Relaxed structures from a DFT study of these cases:
- bulk tetragonal (P4mm) PbTiO3; stress-free
- bulk rock-salt TiN; stress-free
- a shorted capacitor of tetragonal (P4mm) PbTiO3 (001) between TiN(001) electrodes; 17 cation planes thick, ending in PbO, rock-salt TiN strained to fit the film, abrupt single-domain model

They can include metastable forms, forms that only their symmetry keeps from distorting, and reference structures, such as a clean host or a free molecule. Many lattices were held, and may come from another functional. Learned potentials proposed many of the starting structures, and made any amorphous part.

A periodic stack of film and electrode (10 N, 25 O, 9 Pb and 18 Ti atoms), relaxed in r2SCAN+rVV10 with its third lattice vector free:
62
Lattice="3.8785 0 0 0 3.8785 0 0 0 48.0766" pbc="T T T"
O 1.939 0 1.477
O 0 1.939 1.477
Ti 1.939 1.939 1.868
O 1.939 1.939 3.622
Pb 0 0 4.149
O 1.939 0 5.71
O 0 1.939 5.71
Ti 1.939 1.939 6.074
O 1.939 1.939 7.836
Pb 0 0 8.328
O 1.939 0 9.907
O 0 1.939 9.907
Ti 1.939 1.939 10.256
O 1.939 1.939 12.022
Pb 0 0 12.502
O 1.939 0 14.092
O 0 1.939 14.092
Ti 1.939 1.939 14.436
O 1.939 1.939 16.204
Pb 0 0 16.68
O 1.939 0 18.277
O 0 1.939 18.277
Ti 1.939 1.939 18.619
O 1.939 1.939 20.389
Pb 0 0 20.86
O 1.939 0 22.461
O 0 1.939 22.461
Ti 1.939 1.939 22.799
O 1.939 1.939 24.574
Pb 0 0 25.032
O 1.939 0 26.642
O 0 1.939 26.642
Ti 1.939 1.939 26.969
O 1.939 1.939 28.752
Pb 0 0 29.175
O 1.939 0 30.801
O 0 1.939 30.801
Ti 1.939 1.939 31.115
O 1.939 1.939 32.93
Pb 0 0 33.22
N 1.939 0 35.879
N 0 1.939 35.879
Ti 0 0 36.184
Ti 1.939 1.939 36.199
N 0 0 38.334
Ti 1.939 0 38.253
Ti 0 1.939 38.253
N 1.939 1.939 38.26
Ti 1.939 1.939 40.355
N 1.939 0 40.479
N 0 1.939 40.479
Ti 0 0 40.634
N 1.939 1.939 42.549
N 0 0 42.714
Ti 1.939 0 42.747
Ti 0 1.939 42.747
Ti 0 0 44.716
N 1.939 0 44.969
N 0 1.939 44.969
Ti 1.939 1.939 45.632
O 1.939 1.939 47.399
Pb 0 0 48.031
